Relaxed structures: P4/mmm CoPt(001) on Pbcn FeAl3Si2(001)

5 cells of CoPt(001) on 1 of FeAl3Si2(001), with [2-10] along [100]; the film is strained by +0.7% and +0.6% in the plane and −0.7% along its normal. The learned potential PET-MAD placed the film on the substrate, for up to three pairs of terminations. DFT then relaxed up to 6 Å on each side of the interface, with the rest of the substrate held and the rest of the film rigid, and the same atoms of each slab alone.

The interface (18 Al, 20 Co, 6 Fe, 20 Pt and 12 Si atoms), relaxed in r2SCAN+rVV10:
76
Lattice="6.0116 0 0 0 6.0138 0 0 0 40.96" pbc="T T F"
Al 2.734 3.013 6.708
Al 5.151 2.199 7.928
Al 3.941 5.255 7.948
Si 2.029 1.007 8.199
Si 0.917 4.112 8.249
Fe 0.021 0.113 9.049
Fe 3.007 3.127 9.119
Si 4.006 1.086 9.909
Si 5.004 4.065 9.929
Al 0.827 2.229 10.095
Al 2.227 5.239 10.133
Al 2.987 2.997 11.407
Al 0.003 6.006 11.376
Al 3.848 0.801 12.67
Al 5.169 3.808 12.67
Si 0.983 1.973 12.838
Si 2.023 4.98 12.838
Fe 3.006 2.938 13.735
Fe 0 5.945 13.735
Si 5.029 1.973 14.631
Si 3.989 4.98 14.631
Al 2.163 0.801 14.799
Al 0.843 3.808 14.799
Al 2.974 3.082 16.101
Al 0.035 6.011 16.103
Si 0.44 3.669 17.324
Si 2.12 1.061 17.483
Al 4.098 4.958 17.641
Al 4.753 1.731 17.677
Fe 2.373 3.345 18.388
Fe 0.446 5.709 18.46
Al 1.45 1.628 19.852
Al 2.669 5.249 19.872
Al 3.958 2.841 20.01
Si 0.382 4.012 19.999
Si 5.082 0.45 20.09
Co 0.865 5.843 21.336
Co 3.327 0.961 21.429
Co 5.723 2.293 21.403
Co 2.112 3.404 21.371
Co 4.547 4.669 21.492
Pt 5.129 0.446 23.249
Pt 1.512 1.624 23.197
Pt 3.911 2.828 23.213
Pt 0.318 4.039 23.24
Pt 2.703 5.229 23.217
Co 3.305 1.024 25.04
Co 5.727 2.244 25.05
Co 4.509 4.635 25.041
Co 2.119 3.419 25.052
Co 0.924 5.852 25.055
Pt 5.119 0.429 26.887
Pt 1.512 1.631 26.887
Pt 3.917 2.834 26.887
Pt 0.31 4.037 26.887
Pt 2.715 5.24 26.887
Co 3.316 1.03 28.73
Co 5.72 2.233 28.73
Co 2.113 3.436 28.73
Co 4.518 4.638 28.73
Co 0.911 5.841 28.73
Pt 5.119 0.429 30.572
Pt 1.512 1.631 30.572
Pt 3.917 2.834 30.572
Pt 0.31 4.037 30.572
Pt 2.715 5.24 30.572
Co 3.316 1.03 32.415
Co 5.72 2.233 32.415
Co 2.113 3.436 32.415
Co 4.518 4.638 32.415
Co 0.911 5.841 32.415
Pt 5.119 0.429 34.257
Pt 1.512 1.631 34.257
Pt 3.917 2.834 34.257
Pt 0.31 4.037 34.257
Pt 2.715 5.24 34.257

The slab of Pbcn FeAl3Si2(001) alone (18 Al, 6 Fe and 12 Si atoms), relaxed in r2SCAN+rVV10:
36
Lattice="6.0116 0 0 0 6.0138 0 0 0 28" pbc="T T F"
Al 2.734 3.013 7.034
Al 5.151 2.199 8.254
Al 3.941 5.255 8.274
Si 2.029 1.007 8.525
Si 0.917 4.112 8.575
Fe 0.021 0.113 9.375
Fe 3.007 3.127 9.445
Si 4.006 1.086 10.234
Si 5.004 4.065 10.255
Al 0.827 2.229 10.421
Al 2.227 5.239 10.459
Al 2.987 2.997 11.733
Al 0.003 6.006 11.702
Al 3.848 0.801 12.996
Al 5.169 3.808 12.996
Si 0.983 1.973 13.164
Si 2.023 4.98 13.164
Fe 3.006 2.938 14.06
Fe 0 5.945 14.06
Si 5.029 1.973 14.957
Si 3.989 4.98 14.957
Al 2.163 0.801 15.125
Al 0.843 3.808 15.125
Al 5.988 0.014 16.385
Al 2.998 3.015 16.425
Al 5.185 2.233 17.712
Al 3.886 5.187 17.727
Si 2.006 1.047 17.852
Si 0.968 4.059 17.876
Fe 0.026 0.114 18.658
Fe 3.009 3.073 18.747
Si 3.933 1.069 19.594
Al 5.014 4.034 19.802
Al 2.118 5.175 19.812
Al 1.009 2.221 19.863
Si 5.837 0.206 20.958

The strained slab of P4/mmm CoPt(001) alone (20 Co and 20 Pt atoms), relaxed in r2SCAN+rVV10:
40
Lattice="6.0116 0 0 0 6.0138 0 0 0 25.92" pbc="T T F"
Co 3.315 1.03 6.553
Co 5.719 2.233 6.553
Co 2.112 3.436 6.553
Co 4.517 4.639 6.553
Co 0.91 5.842 6.553
Pt 5.118 0.429 8.358
Pt 1.511 1.632 8.358
Pt 3.916 2.835 8.358
Pt 0.309 4.037 8.358
Pt 2.713 5.24 8.358
Co 3.315 1.03 10.19
Co 5.719 2.233 10.19
Co 2.112 3.436 10.19
Co 4.517 4.639 10.19
Co 0.91 5.842 10.19
Pt 5.118 0.429 12.039
Pt 1.511 1.632 12.039
Pt 3.916 2.835 12.039
Pt 0.309 4.037 12.039
Pt 2.713 5.24 12.039
Co 3.315 1.03 13.881
Co 5.719 2.233 13.881
Co 2.112 3.436 13.881
Co 4.517 4.639 13.881
Co 0.91 5.842 13.881
Pt 5.118 0.429 15.724
Pt 1.511 1.632 15.724
Pt 3.916 2.835 15.724
Pt 0.309 4.037 15.724
Pt 2.713 5.24 15.724
Co 3.315 1.03 17.566
Co 5.719 2.233 17.566
Co 2.112 3.436 17.566
Co 4.517 4.639 17.566
Co 0.91 5.842 17.566
Pt 5.118 0.429 19.409
Pt 1.511 1.632 19.409
Pt 3.916 2.835 19.409
Pt 0.309 4.037 19.409
Pt 2.713 5.24 19.409

The interface (18 Al, 20 Co, 6 Fe, 20 Pt and 12 Si atoms), relaxed in r2SCAN+rVV10:
76
Lattice="6.0116 0 0 0 6.0138 0 0 0 40.32" pbc="T T F"
Al 0.459 0.04 6.602
Al 2.578 3.066 6.608
Al 5.091 2.245 7.871
Al 3.928 5.256 7.877
Si 2.11 1.073 8.262
Si 0.903 4.074 8.265
Fe 0.028 0.127 9.048
Fe 2.986 3.136 9.055
Si 4.05 1.097 9.912
Si 4.972 4.097 9.912
Al 0.775 2.235 10.118
Al 2.235 5.25 10.118
Al 2.981 2.996 11.382
Al 0.02 5.997 11.379
Al 3.848 0.801 12.657
Al 5.169 3.808 12.657
Si 0.983 1.973 12.825
Si 2.023 4.98 12.825
Fe 3.006 2.938 13.721
Fe 0 5.945 13.721
Si 5.029 1.973 14.617
Si 3.989 4.98 14.617
Al 2.185 0.828 14.784
Al 0.862 3.791 14.791
Al 6.006 0.005 15.999
Al 3.009 3.044 16.126
Al 5.172 2.229 17.321
Si 2.078 1.02 17.415
Al 3.879 5.22 17.39
Si 0.987 4.016 17.499
Fe 0.006 0.093 18.23
Fe 3.062 3.105 18.606
Si 4.268 0.971 19.423
Al 0.823 2.043 19.391
Si 5.269 4.302 19.395
Al 1.978 5.431 19.389
Co 0.062 0.129 20.844
Co 2.599 1.431 20.915
Co 4.878 2.654 20.888
Co 3.7 4.998 20.923
Co 1.324 3.747 20.957
Pt 4.325 0.79 22.721
Pt 0.706 1.972 22.678
Pt 5.513 4.395 22.735
Pt 1.906 5.599 22.686
Pt 3.115 3.194 22.762
Co 0.121 0.183 24.552
Co 2.495 1.37 24.551
Co 4.94 2.577 24.557
Co 1.3 3.794 24.552
Co 3.711 5.015 24.554
Pt 4.316 0.783 26.389
Pt 0.709 1.986 26.389
Pt 3.114 3.189 26.389
Pt 5.518 4.392 26.389
Pt 1.911 5.594 26.389
Co 0.108 0.182 28.232
Co 2.512 1.385 28.232
Co 4.917 2.588 28.232
Co 1.31 3.79 28.232
Co 3.715 4.993 28.232
Pt 4.316 0.783 30.074
Pt 0.709 1.986 30.074
Pt 3.114 3.189 30.074
Pt 5.518 4.392 30.074
Pt 1.911 5.594 30.074
Co 0.108 0.182 31.917
Co 2.512 1.385 31.917
Co 4.917 2.588 31.917
Co 1.31 3.79 31.917
Co 3.715 4.993 31.917
Pt 4.316 0.783 33.759
Pt 0.709 1.986 33.759
Pt 3.114 3.189 33.759
Pt 5.518 4.392 33.759
Pt 1.911 5.594 33.759

The slab of Pbcn FeAl3Si2(001) alone (18 Al, 6 Fe and 12 Si atoms), relaxed in r2SCAN+rVV10:
36
Lattice="6.0116 0 0 0 6.0138 0 0 0 25.92" pbc="T T F"
Al 0.459 0.04 6.549
Al 2.578 3.066 6.556
Al 5.091 2.245 7.819
Al 3.928 5.256 7.824
Si 2.11 1.073 8.21
Si 0.903 4.074 8.213
Fe 0.028 0.127 8.995
Fe 2.986 3.136 9.002
Si 4.05 1.097 9.86
Si 4.972 4.097 9.859
Al 0.775 2.235 10.065
Al 2.235 5.25 10.065
Al 2.981 2.996 11.329
Al 0.02 5.997 11.326
Al 3.848 0.801 12.604
Al 5.169 3.808 12.604
Si 0.983 1.973 12.772
Si 2.023 4.98 12.772
Fe 3.006 2.938 13.668
Fe 0 5.945 13.668
Si 5.029 1.973 14.565
Si 3.989 4.98 14.565
Al 2.156 0.811 14.75
Al 0.85 3.817 14.75
Al 3.013 2.998 16.01
Al 6.005 6.005 16.011
Al 5.198 2.213 17.279
Al 3.82 5.22 17.279
Si 1.994 1.058 17.443
Si 1.013 4.064 17.443
Fe 5.98 0.1 18.321
Fe 3.038 3.107 18.32
Si 3.913 1.046 19.11
Si 5.105 4.053 19.11
Al 0.927 2.212 19.395
Al 2.079 5.218 19.395

The interface (18 Al, 20 Co, 6 Fe, 20 Pt and 12 Si atoms), relaxed in r2SCAN+rVV10:
76
Lattice="6.0116 0 0 0 6.0138 0 0 0 40.32" pbc="T T F"
Al 5.116 2.239 6.742
Al 3.898 5.245 6.747
Si 2.075 1.048 7.012
Si 0.932 4.057 7.019
Fe 0.033 0.108 7.789
Fe 2.979 3.115 7.79
Si 4.014 1.059 8.677
Si 5.004 4.059 8.675
Al 0.799 2.217 8.867
Al 2.209 5.23 8.87
Al 3.003 2.993 10.111
Al 0 5.995 10.112
Al 3.848 0.801 11.388
Al 5.169 3.808 11.388
Si 0.983 1.973 11.556
Si 2.023 4.98 11.556
Fe 3.006 2.938 12.452
Fe 0 5.945 12.452
Si 5.029 1.973 13.348
Si 3.989 4.98 13.348
Al 2.163 0.801 13.517
Al 0.843 3.808 13.517
Al 5.953 0.021 14.775
Al 2.999 2.957 14.838
Al 3.76 5.207 16.009
Al 5.231 2.308 16.156
Si 1.914 1.094 16.312
Si 0.967 4.114 16.332
Fe 5.94 0.145 17.031
Fe 3.041 3.135 17.228
Si 3.809 0.969 17.803
Si 4.896 4.326 18.102
Al 1.059 2.408 18.424
Al 1.961 5.174 18.417
Al 5.697 0.425 19.303
Al 3.904 2.542 19.716
Co 3.528 0.03 20.104
Co 5.388 4.371 20.39
Co 2.031 3.714 20.516
Co 0.25 2.216 20.681
Co 1.326 5.898 20.785
Pt 4.162 2.806 22.229
Pt 5.327 0.369 22.258
Pt 1.798 1.629 22.517
Pt 2.99 5.201 22.526
Pt 0.569 4.009 22.631
Co 5.918 2.128 24.242
Co 3.658 1.038 24.253
Co 2.493 3.384 24.297
Co 4.743 4.598 24.278
Co 1.161 5.873 24.279
Pt 5.398 0.397 26.118
Pt 1.791 1.6 26.118
Pt 4.196 2.803 26.118
Pt 0.589 4.005 26.118
Pt 2.993 5.208 26.118
Co 3.594 0.999 27.96
Co 5.999 2.201 27.96
Co 2.392 3.404 27.96
Co 4.797 4.607 27.96
Co 1.19 5.81 27.96
Pt 5.398 0.397 29.803
Pt 1.791 1.6 29.803
Pt 4.196 2.803 29.803
Pt 0.589 4.005 29.803
Pt 2.993 5.208 29.803
Co 3.594 0.999 31.645
Co 5.999 2.201 31.645
Co 2.392 3.404 31.645
Co 4.797 4.607 31.645
Co 1.19 5.81 31.645
Pt 5.398 0.397 33.488
Pt 1.791 1.6 33.488
Pt 4.196 2.803 33.488
Pt 0.589 4.005 33.488
Pt 2.993 5.208 33.488

The slab of Pbcn FeAl3Si2(001) alone (18 Al, 6 Fe and 12 Si atoms), relaxed in r2SCAN+rVV10:
36
Lattice="6.0116 0 0 0 6.0138 0 0 0 25.92" pbc="T T F"
Al 5.116 2.239 6.551
Al 3.898 5.245 6.556
Si 2.075 1.048 6.82
Si 0.932 4.057 6.827
Fe 0.033 0.108 7.598
Fe 2.979 3.115 7.598
Si 4.014 1.059 8.485
Si 5.004 4.059 8.483
Al 0.799 2.217 8.675
Al 2.209 5.23 8.678
Al 3.003 2.993 9.919
Al 0 5.995 9.92
Al 3.848 0.801 11.196
Al 5.169 3.808 11.196
Si 0.983 1.973 11.364
Si 2.023 4.98 11.364
Fe 3.006 2.938 12.261
Fe 0 5.945 12.261
Si 5.029 1.973 13.157
Si 3.989 4.98 13.157
Al 2.163 0.801 13.325
Al 0.843 3.808 13.325
Al 5.993 0.003 14.605
Al 3.027 3.011 14.604
Al 5.2 2.224 15.897
Al 3.818 5.233 15.898
Si 1.97 1.087 16.081
Si 1.038 4.094 16.081
Fe 5.985 0.111 16.925
Fe 3.035 3.118 16.922
Si 3.869 1.059 17.797
Si 5.148 4.062 17.793
Al 0.925 2.257 18.117
Al 2.081 5.266 18.118
Al 5.606 0.086 19.384
Al 3.401 3.106 19.383
